Relaxed crystal structures

Ti2VMn (Fm-3m), relaxed in revTPSS:
{"group": "Fm-3m", "cell": {"a": 6.074}, "sites": [["Mn", "4a", 0, 0, 0], ["V", "4b", 0.5, 0.5, 0.5], ["Ti", "8c", 0.25, 0.25, 0.25]]}
